Relaxed structures: Fd-3m NdPt2(100) on C2/m CuAl(001)

3 cells of NdPt2(100) on 4 of CuAl(001), with [001] along [010]; the film is strained by +5.0% and +2.8% in the plane and −4.9% along its normal. The learned potential PET-MAD placed the film on the substrate, for up to three pairs of terminations. DFT then relaxed up to 6 Å on each side of the interface, with the rest of the substrate held and the rest of the film rigid, and the same atoms of each slab alone.

The interface (60 Al, 60 Cu, 18 Nd and 36 Pt atoms), relaxed in r2SCAN+rVV10:
174
Lattice="8.1243 0 0 4.0622 11.932 0 0 0 40.32" pbc="T T F"
Cu 4.061 2.421 6.549
Cu 8.124 2.421 6.549
Cu 6.093 8.387 6.549
Cu 10.155 8.387 6.549
Cu 2.027 4.031 6.596
Cu 6.089 4.031 6.596
Cu 4.058 9.997 6.596
Cu 8.12 9.997 6.596
Al 4.059 0.181 7.675
Al 8.121 0.181 7.675
Al 2.029 2.011 7.747
Al 6.091 2.011 7.747
Al 6.09 6.147 7.675
Al 10.152 6.147 7.675
Al 4.06 7.977 7.747
Al 8.123 7.977 7.747
Al 4.056 4.26 8.085
Al 8.118 4.26 8.085
Al 6.087 10.226 8.085
Al 10.149 10.226 8.085
Cu 2.03 0.346 9.415
Cu 6.092 0.346 9.415
Cu 4.06 1.959 9.412
Cu 8.122 1.959 9.412
Cu 4.061 6.312 9.415
Cu 8.123 6.312 9.415
Cu 6.091 7.925 9.412
Cu 10.153 7.925 9.412
Al 2.031 5.558 10.635
Al 6.093 5.558 10.635
Al 4.062 11.524 10.635
Al 8.124 11.524 10.635
Al 2.03 2.704 10.688
Al 6.092 2.704 10.688
Cu 4.059 4.131 10.677
Cu 8.121 4.131 10.677
Al 4.061 8.67 10.688
Al 8.123 8.67 10.688
Cu 6.09 10.097 10.677
Cu 10.153 10.097 10.677
Cu 2.031 0.349 11.942
Cu 6.093 0.349 11.942
Cu 4.062 6.315 11.942
Cu 8.124 6.315 11.942
Cu 4.062 1.987 12.01
Cu 8.124 1.987 12.01
Cu 6.093 7.953 12.01
Cu 10.155 7.953 12.01
Al 4.062 4.069 13.254
Al 8.124 4.069 13.254
Al 6.093 10.035 13.254
Al 10.155 10.035 13.254
Al 4.062 0.113 13.469
Al 8.124 0.113 13.469
Al 6.093 6.079 13.469
Al 10.155 6.079 13.469
Al 2.031 2.123 13.685
Al 6.093 2.123 13.685
Al 4.062 8.088 13.685
Al 8.124 8.088 13.685
Cu 2.031 4.204 14.929
Cu 6.093 4.204 14.929
Cu 4.062 10.17 14.929
Cu 8.124 10.17 14.929
Cu 4.062 5.842 14.996
Cu 8.124 5.842 14.996
Cu 6.093 11.808 14.996
Cu 10.155 11.808 14.996
Al 4.062 3.508 16.249
Al 8.124 3.508 16.249
Al 6.093 9.474 16.249
Al 10.155 9.474 16.249
Al 4.062 0.62 16.3
Al 8.124 0.62 16.3
Cu 2.031 2.064 16.274
Cu 6.093 2.064 16.274
Al 6.093 6.586 16.3
Al 10.155 6.586 16.3
Cu 4.062 8.03 16.274
Cu 8.124 8.03 16.274
Cu 8.137 10.197 17.541
Cu 2.03 4.246 17.561
Cu 6.086 4.247 17.574
Cu 4.062 5.895 17.588
Cu 8.118 5.886 17.606
Cu 4.055 10.202 17.562
Cu 6.093 11.808 17.586
Cu 10.16 11.82 17.609
Al 2.037 1.964 18.828
Al 6.12 1.952 18.86
Al 8.121 7.927 18.899
Al 4.029 7.98 18.856
Al 6.106 9.883 19.036
Al 4.045 4.03 19.063
Al 8.114 4.018 19.066
Al 10.181 10.047 19.195
Al 4.014 0.018 19.267
Al 10.166 6.027 19.267
Al 6.068 6.056 19.308
Al 4.133 11.918 19.328
Cu 4.075 2.108 20.495
Cu 8.202 2.08 20.469
Cu 2.023 3.767 20.526
Cu 6.034 3.819 20.462
Cu 10.057 8.083 20.546
Cu 8.187 9.71 20.573
Cu 6.109 8.099 20.667
Cu 4.052 9.685 20.723
Al 3.954 7.268 21.583
Al 6.192 10.512 21.641
Cu 4.234 0.018 21.769
Al 6.195 1.713 21.815
Cu 9.989 5.847 21.777
Al 8.017 4.191 21.859
Cu 6.112 5.943 21.892
Cu 12.154 11.868 21.892
Al 2.135 1.723 21.965
Al 3.968 4.118 22.017
Al 7.991 7.508 22.33
Al 10.281 10.306 22.353
Pt 10.236 7.968 23.331
Pt 8.221 2.071 23.394
Pt 6.015 3.799 23.419
Pt 8.036 9.864 23.381
Pt 4.038 5.956 23.646
Pt 6.104 11.867 23.639
Nd 5.092 8.861 24.145
Nd 4.925 0.967 24.452
Nd 9.312 4.9 24.477
Pt 8.101 7.862 25.231
Pt 10.188 9.942 25.236
Pt 6.133 5.849 25.348
Pt 8.087 0.058 25.357
Pt 2.014 1.973 25.39
Pt 4.078 3.907 25.386
Nd 7.077 2.963 26.191
Nd 2.989 7.107 26.246
Nd 7.083 10.781 26.247
Pt 6.115 7.902 27.133
Pt 4.084 9.904 27.111
Pt 4.065 1.916 27.203
Pt 2.07 3.927 27.235
Pt 8.178 5.946 27.168
Pt 10.136 11.838 27.186
Nd 0.974 0.997 28.041
Nd 5.028 5.002 28.03
Nd 9.09 8.969 28.089
Pt 6.115 1.929 29.026
Pt 8.161 3.912 29.028
Pt 2.053 5.907 29.026
Pt 4.098 7.889 29.028
Pt 6.115 9.884 29.026
Pt 8.161 11.866 29.028
Nd 3.093 2.911 29.876
Nd 7.155 6.888 29.876
Nd 11.217 10.866 29.876
Pt 1.989 0.033 30.8
Pt 6.052 4.011 30.8
Pt 10.114 7.988 30.8
Pt 8.009 2.026 31.051
Pt 3.947 6.004 31.051
Pt 8.009 9.981 31.051
Nd 5.142 0.906 31.823
Nd 9.204 4.884 31.823
Nd 5.142 8.861 31.823
Pt 2.086 2.043 32.702
Pt 4.043 3.809 32.708
Pt 6.148 6.02 32.702
Pt 8.105 7.786 32.708
Pt 10.21 9.998 32.702
Pt 4.043 11.763 32.708
Nd 6.55 3.541 33.729
Nd 10.612 7.519 33.729
Nd 6.55 11.496 33.729

The strained slab of Fd-3m NdPt2(100) alone (18 Nd and 36 Pt atoms), relaxed in r2SCAN+rVV10:
54
Lattice="8.1243 0 0 4.0622 11.932 0 0 0 24" pbc="T T F"
Pt 8.062 2.103 7.05
Pt 6.077 3.843 7.01
Pt 3.985 6.059 7.048
Pt 10.164 7.847 7.011
Pt 8.05 10.039 7.049
Pt 6.09 11.808 7.009
Nd 5.013 1.007 7.59
Nd 9.184 4.901 7.597
Nd 5.032 8.949 7.587
Pt 8.105 0.032 8.72
Pt 2.041 1.933 8.692
Pt 4.033 3.992 8.709
Pt 6.089 5.898 8.708
Pt 8.109 7.974 8.718
Pt 10.156 9.898 8.696
Nd 7.06 2.995 9.591
Nd 3.002 6.975 9.59
Nd 7.06 10.939 9.591
Pt 4.087 1.953 10.477
Pt 2.041 3.899 10.526
Pt 8.153 5.928 10.466
Pt 6.105 7.878 10.518
Pt 4.086 9.908 10.47
Pt 10.164 11.859 10.52
Nd 0.959 1.025 11.448
Nd 5.019 5 11.448
Nd 9.084 8.977 11.446
Pt 6.106 1.938 12.372
Pt 8.152 3.921 12.374
Pt 2.044 5.916 12.372
Pt 4.09 7.898 12.374
Pt 6.106 9.893 12.372
Pt 8.152 11.875 12.374
Nd 3.085 2.92 13.222
Nd 7.147 6.897 13.222
Nd 11.209 10.875 13.222
Pt 1.981 0.042 14.146
Pt 6.043 4.02 14.146
Pt 10.105 7.997 14.146
Pt 8.001 2.035 14.397
Pt 3.939 6.013 14.397
Pt 8.001 9.99 14.397
Nd 5.134 0.915 15.169
Nd 9.196 4.893 15.169
Nd 5.134 8.87 15.169
Pt 2.078 2.052 16.048
Pt 6.14 6.029 16.048
Pt 10.202 10.007 16.048
Pt 4.035 3.817 16.055
Pt 8.097 7.795 16.055
Pt 4.035 11.772 16.055
Nd 6.541 3.55 17.075
Nd 10.604 7.528 17.075
Nd 6.541 11.505 17.075

The interface (60 Al, 60 Cu, 18 Nd and 36 Pt atoms), relaxed in r2SCAN+rVV10:
174
Lattice="8.1243 0 0 4.0622 11.932 0 0 0 40.32" pbc="T T F"
Cu 4.055 0.29 6.831
Cu 8.117 0.29 6.831
Al 2.024 1.685 6.825
Al 6.087 1.685 6.825
Cu 6.086 6.256 6.831
Cu 10.148 6.256 6.831
Al 4.056 7.652 6.825
Al 8.118 7.652 6.825
Al 4.056 4.882 6.971
Al 8.119 4.882 6.971
Al 6.088 10.848 6.971
Al 10.15 10.848 6.971
Cu 4.058 2.494 7.976
Cu 8.12 2.494 7.976
Cu 2.026 4.038 8.022
Cu 6.088 4.038 8.022
Cu 6.089 8.46 7.976
Cu 10.151 8.46 7.976
Cu 4.057 10.004 8.022
Cu 8.119 10.004 8.022
Al 4.062 0.186 9.318
Al 8.124 0.186 9.318
Al 6.093 6.152 9.318
Al 10.155 6.152 9.318
Al 2.03 2.207 9.563
Al 6.092 2.207 9.563
Al 4.061 8.173 9.563
Al 8.123 8.173 9.563
Al 4.058 4.18 9.809
Al 8.12 4.18 9.809
Al 6.089 10.146 9.809
Al 10.152 10.146 9.809
Cu 2.03 0.324 11.024
Cu 6.092 0.324 11.024
Cu 4.061 6.29 11.024
Cu 8.123 6.29 11.024
Cu 4.061 1.933 11.057
Cu 8.123 1.933 11.057
Cu 6.092 7.899 11.057
Cu 10.154 7.899 11.057
Cu 4.062 4.128 12.339
Cu 8.124 4.128 12.339
Al 2.031 5.571 12.313
Al 6.093 5.571 12.313
Cu 6.093 10.094 12.339
Cu 10.155 10.094 12.339
Al 4.062 11.537 12.313
Al 8.124 11.537 12.313
Al 2.031 2.684 12.364
Al 6.093 2.684 12.364
Al 4.062 8.65 12.364
Al 8.124 8.65 12.364
Cu 2.031 0.349 13.617
Cu 6.093 0.349 13.617
Cu 4.062 6.315 13.617
Cu 8.124 6.315 13.617
Cu 4.062 1.987 13.684
Cu 8.124 1.987 13.684
Cu 6.093 7.953 13.684
Cu 10.155 7.953 13.684
Al 4.062 4.069 14.928
Al 8.124 4.069 14.928
Al 6.093 10.035 14.928
Al 10.155 10.035 14.928
Al 4.062 0.113 15.144
Al 8.124 0.113 15.144
Al 6.093 6.079 15.144
Al 10.155 6.079 15.144
Al 2.031 2.123 15.359
Al 6.093 2.123 15.359
Al 4.062 8.088 15.359
Al 8.124 8.088 15.359
Cu 2.031 4.204 16.603
Cu 6.093 4.204 16.603
Cu 4.062 10.17 16.603
Cu 8.124 10.17 16.603
Cu 4.062 5.842 16.671
Cu 8.124 5.842 16.671
Cu 6.093 11.808 16.671
Cu 10.155 11.808 16.671
Cu 4.087 8.028 17.805
Al 8.109 0.692 17.912
Cu 6.053 2.054 17.901
Al 8.129 3.502 17.903
Cu 2.045 2.048 17.971
Al 4.037 3.502 18.021
Al 6.123 6.557 17.977
Al 10.138 6.616 18.035
Cu 8.112 8.054 18.008
Al 6.127 9.573 17.998
Al 4.046 0.537 18.076
Al 10.091 9.507 18.14
Cu 4.029 10.391 19.002
Cu 6.149 4.229 19.119
Cu 1.943 4.267 19.167
Cu 4.105 5.818 19.164
Cu 6.08 11.849 19.327
Cu 10.123 11.895 19.326
Cu 8.133 5.949 19.529
Cu 8.12 10.26 19.589
Al 3.828 8.047 20.194
Al 6.935 8.028 20.237
Al 5.374 2.185 20.338
Al 2.409 2.096 20.602
Cu 9.339 8.207 20.596
Al 8.111 0.492 20.741
Al 8.156 3.783 20.845
Cu 3.914 4.053 20.778
Al 2.236 5.989 20.872
Al 5.996 5.619 21.017
Al 5.269 10.136 20.999
Cu 10.822 10.168 20.987
Al 8.908 11.69 21.64
Cu 7.264 9.655 21.975
Cu 5.394 7.97 22.152
Cu 6.478 1.434 22.297
Cu 1.899 4.356 22.52
Pt 0.85 1.944 22.619
Cu 6.701 3.903 22.841
Pt 4.438 5.596 22.842
Al 2.946 7.782 22.842
Al 6.522 11.893 22.785
Pt 9.401 9.534 23.022
Nd 7.951 6.748 23.298
Nd 3.988 2.666 23.509
Nd 11.809 10.935 23.836
Pt 8.708 11.879 24.427
Pt 6.63 9.935 24.509
Pt 2.467 5.991 24.637
Pt 6.766 1.997 24.719
Pt 8.651 3.958 24.652
Pt 4.686 7.852 24.652
Nd 5.703 5.011 25.494
Nd 1.585 1.132 25.591
Nd 9.718 8.773 25.692
Pt 2.639 3.938 26.441
Pt 6.725 7.914 26.43
Pt 4.641 1.902 26.459
Pt 8.68 5.864 26.529
Pt 4.688 9.847 26.516
Pt 10.71 11.87 26.482
Nd 7.661 10.915 27.264
Nd 7.64 2.988 27.449
Nd 3.645 6.858 27.413
Pt 2.61 1.923 28.31
Pt 4.642 3.913 28.306
Pt 6.672 5.9 28.31
Pt 8.704 7.891 28.306
Pt 10.734 9.878 28.31
Pt 4.642 11.868 28.306
Nd 5.719 0.87 29.289
Nd 1.656 4.847 29.289
Nd 5.719 8.825 29.289
Pt 8.691 1.932 30.228
Pt 6.632 3.934 30.208
Pt 4.629 5.909 30.228
Pt 10.694 7.912 30.208
Pt 8.691 9.887 30.228
Pt 6.632 11.889 30.208
Nd 3.726 2.787 31.07
Nd 7.788 6.764 31.07
Nd 3.726 10.741 31.07
Pt 4.584 0.037 32.037
Pt 6.572 1.954 32.036
Pt 8.646 4.015 32.037
Pt 2.51 5.932 32.036
Pt 4.584 7.992 32.037
Pt 6.572 9.909 32.036
Nd 1.548 0.929 33.116
Nd 5.611 4.906 33.116
Nd 9.673 8.884 33.116
Pt 2.82 3.642 33.455
Pt 6.882 7.619 33.455
Pt 10.944 11.596 33.455

The strained slab of Fd-3m NdPt2(100) alone (18 Nd and 36 Pt atoms), relaxed in r2SCAN+rVV10:
54
Lattice="8.1243 0 0 4.0622 11.932 0 0 0 24" pbc="T T F"
Pt 0.799 1.606 6.952
Pt 4.87 5.593 6.964
Pt 8.92 9.578 6.956
Nd 3.597 2.916 7.401
Nd 7.621 6.938 7.416
Nd 11.72 10.873 7.391
Pt 6.638 1.982 8.326
Pt 2.596 5.965 8.346
Pt 4.572 7.872 8.345
Pt 6.629 9.94 8.317
Pt 8.64 3.857 8.38
Pt 8.619 11.83 8.372
Nd 1.78 0.731 9.32
Nd 5.85 4.697 9.317
Nd 9.913 8.691 9.317
Pt 2.632 3.919 10.134
Pt 6.682 7.901 10.142
Pt 10.751 11.871 10.128
Pt 4.653 1.898 10.173
Pt 8.704 5.881 10.156
Pt 4.646 9.857 10.163
Nd 7.806 2.805 11.111
Nd 3.753 6.788 11.104
Nd 7.805 10.756 11.109
Pt 2.636 1.907 12.011
Pt 4.669 3.897 12.007
Pt 6.698 5.884 12.011
Pt 8.731 7.875 12.007
Pt 10.76 9.862 12.011
Pt 4.669 11.852 12.007
Nd 5.745 0.854 12.99
Nd 1.683 4.831 12.99
Nd 5.745 8.809 12.99
Pt 8.717 1.916 13.929
Pt 6.659 3.918 13.91
Pt 4.655 5.893 13.929
Pt 10.721 7.896 13.91
Pt 8.717 9.871 13.929
Pt 6.659 11.873 13.91
Nd 3.752 2.771 14.772
Nd 7.815 6.748 14.772
Nd 3.752 10.725 14.772
Pt 4.61 0.021 15.739
Pt 6.598 1.938 15.737
Pt 8.672 3.999 15.739
Pt 2.536 5.916 15.737
Pt 4.61 7.976 15.739
Pt 6.598 9.893 15.737
Nd 1.575 0.913 16.818
Nd 5.637 4.89 16.818
Nd 9.699 8.868 16.818
Pt 2.846 3.626 17.157
Pt 6.908 7.603 17.157
Pt 10.97 11.58 17.157

The interface (60 Al, 60 Cu, 18 Nd and 36 Pt atoms), relaxed in r2SCAN+rVV10:
174
Lattice="8.1243 0 0 4.0622 11.932 0 0 0 40.32" pbc="T T F"
Cu 4.055 0.29 6.691
Cu 8.117 0.29 6.691
Al 2.024 1.685 6.684
Al 6.087 1.685 6.684
Cu 6.086 6.256 6.691
Cu 10.148 6.256 6.691
Al 4.056 7.652 6.684
Al 8.118 7.652 6.684
Al 4.056 4.882 6.83
Al 8.119 4.882 6.83
Al 6.088 10.848 6.83
Al 10.15 10.848 6.83
Cu 4.058 2.494 7.835
Cu 8.12 2.494 7.835
Cu 6.089 8.46 7.835
Cu 10.151 8.46 7.835
Cu 2.026 4.038 7.881
Cu 6.088 4.038 7.881
Cu 4.057 10.004 7.881
Cu 8.119 10.004 7.881
Al 4.062 0.186 9.177
Al 8.124 0.186 9.177
Al 6.093 6.152 9.177
Al 10.155 6.152 9.177
Al 2.03 2.207 9.422
Al 6.092 2.207 9.422
Al 4.061 8.173 9.422
Al 8.123 8.173 9.422
Al 4.058 4.18 9.668
Al 8.12 4.18 9.668
Al 6.089 10.146 9.668
Al 10.152 10.146 9.668
Cu 2.03 0.324 10.883
Cu 6.092 0.324 10.883
Cu 4.061 1.933 10.916
Cu 8.123 1.933 10.916
Cu 4.061 6.29 10.883
Cu 8.123 6.29 10.883
Cu 6.092 7.899 10.916
Cu 10.154 7.899 10.916
Al 2.031 2.684 12.223
Al 6.093 2.684 12.223
Cu 4.062 4.128 12.198
Cu 8.124 4.128 12.198
Al 2.031 5.571 12.172
Al 6.093 5.571 12.172
Al 4.062 8.65 12.223
Al 8.124 8.65 12.223
Cu 6.093 10.094 12.198
Cu 10.155 10.094 12.198
Al 4.062 11.537 12.172
Al 8.124 11.537 12.172
Cu 2.031 0.349 13.476
Cu 6.093 0.349 13.476
Cu 4.062 1.987 13.543
Cu 8.124 1.987 13.543
Cu 4.062 6.315 13.476
Cu 8.124 6.315 13.476
Cu 6.093 7.953 13.543
Cu 10.155 7.953 13.543
Al 4.062 4.069 14.787
Al 8.124 4.069 14.787
Al 6.093 10.035 14.787
Al 10.155 10.035 14.787
Al 4.062 0.113 15.003
Al 8.124 0.113 15.003
Al 6.093 6.079 15.003
Al 10.155 6.079 15.003
Al 2.031 2.123 15.218
Al 6.093 2.123 15.218
Al 4.062 8.088 15.218
Al 8.124 8.088 15.218
Cu 2.031 4.204 16.462
Cu 6.093 4.204 16.462
Cu 4.062 5.842 16.53
Cu 8.124 5.842 16.53
Cu 4.062 10.17 16.462
Cu 8.124 10.17 16.462
Cu 6.093 11.808 16.53
Cu 10.155 11.808 16.53
Al 8.114 0.638 17.84
Cu 2.036 2.061 17.801
Cu 6.087 2.068 17.799
Al 4.059 3.509 17.798
Al 8.138 3.503 17.799
Al 6.082 6.587 17.843
Cu 4.06 8.025 17.812
Cu 8.13 8.012 17.753
Al 6.084 9.458 17.792
Al 10.153 9.474 17.781
Al 4.068 0.609 17.853
Al 10.178 6.57 17.863
Cu 2.078 4.203 19.15
Cu 6.082 4.201 19.09
Cu 8.139 5.819 19.051
Cu 4.053 10.211 19.085
Cu 8.104 10.155 19.087
Cu 6.083 11.806 19.053
Cu 10.148 11.873 19.127
Cu 4.086 5.838 19.156
Al 8.237 7.862 20.293
Al 1.991 1.884 20.376
Al 4.114 7.971 20.419
Al 6.037 2.028 20.552
Al 10.187 9.991 20.627
Al 8.109 4.153 20.704
Al 4.103 0.039 20.755
Al 7.955 0.059 20.845
Al 2.122 6.041 20.82
Al 6.155 6.031 20.759
Al 5.952 10.265 20.806
Al 4.247 4.102 20.88
Cu 6.209 8.119 21.731
Cu 8.099 9.753 21.726
Cu 2.056 3.768 21.819
Cu 8.133 2.154 21.877
Cu 3.847 1.938 22.125
Cu 10.194 8.123 22.119
Cu 3.925 9.701 22.232
Cu 6.408 4.216 22.438
Pt 0.09 0.061 23.394
Pt 6.089 1.85 23.396
Pt 10.042 5.868 23.354
Pt 6.17 10.031 23.41
Pt 4.042 4.088 23.467
Pt 8.033 7.879 23.485
Nd 4.829 6.976 23.904
Nd 9.341 10.893 23.974
Nd 1.076 2.943 24.347
Pt 10.21 7.913 25.139
Pt 4.055 9.914 25.149
Pt 4.042 1.952 25.174
Pt 6.137 3.955 25.177
Pt 8.166 5.949 25.294
Pt 6.081 11.886 25.304
Nd 7.069 8.931 26.009
Nd 7.05 0.964 26.079
Nd 3.05 5.057 26.131
Pt 6.098 5.91 27.02
Pt 4.109 7.92 27.001
Pt 10.177 9.876 27.023
Pt 8.197 11.877 26.983
Pt 2.105 1.951 27.092
Pt 8.123 3.909 27.056
Nd 5.044 2.992 27.907
Nd 9.086 7.019 27.927
Nd 5.051 10.939 27.912
Pt 8.172 1.931 28.887
Pt 2.064 3.926 28.884
Pt 4.11 5.908 28.887
Pt 6.126 7.903 28.884
Pt 8.172 9.885 28.887
Pt 10.188 11.881 28.884
Nd 3.104 0.93 29.735
Nd 7.167 4.907 29.735
Nd 3.104 8.885 29.735
Pt 6.063 2.03 30.658
Pt 10.125 6.007 30.658
Pt 6.063 9.985 30.658
Pt 8.021 0.046 30.909
Pt 3.958 4.023 30.909
Pt 8.021 8 30.909
Nd 1.091 2.903 31.682
Nd 5.153 6.88 31.682
Nd 9.216 10.857 31.682
Pt 2.097 0.062 32.561
Pt 4.054 1.828 32.567
Pt 6.159 4.04 32.561
Pt 8.116 5.805 32.567
Pt 10.222 8.017 32.561
Pt 4.054 9.782 32.567
Nd 6.561 1.561 33.587
Nd 2.499 5.538 33.587
Nd 6.561 9.515 33.587
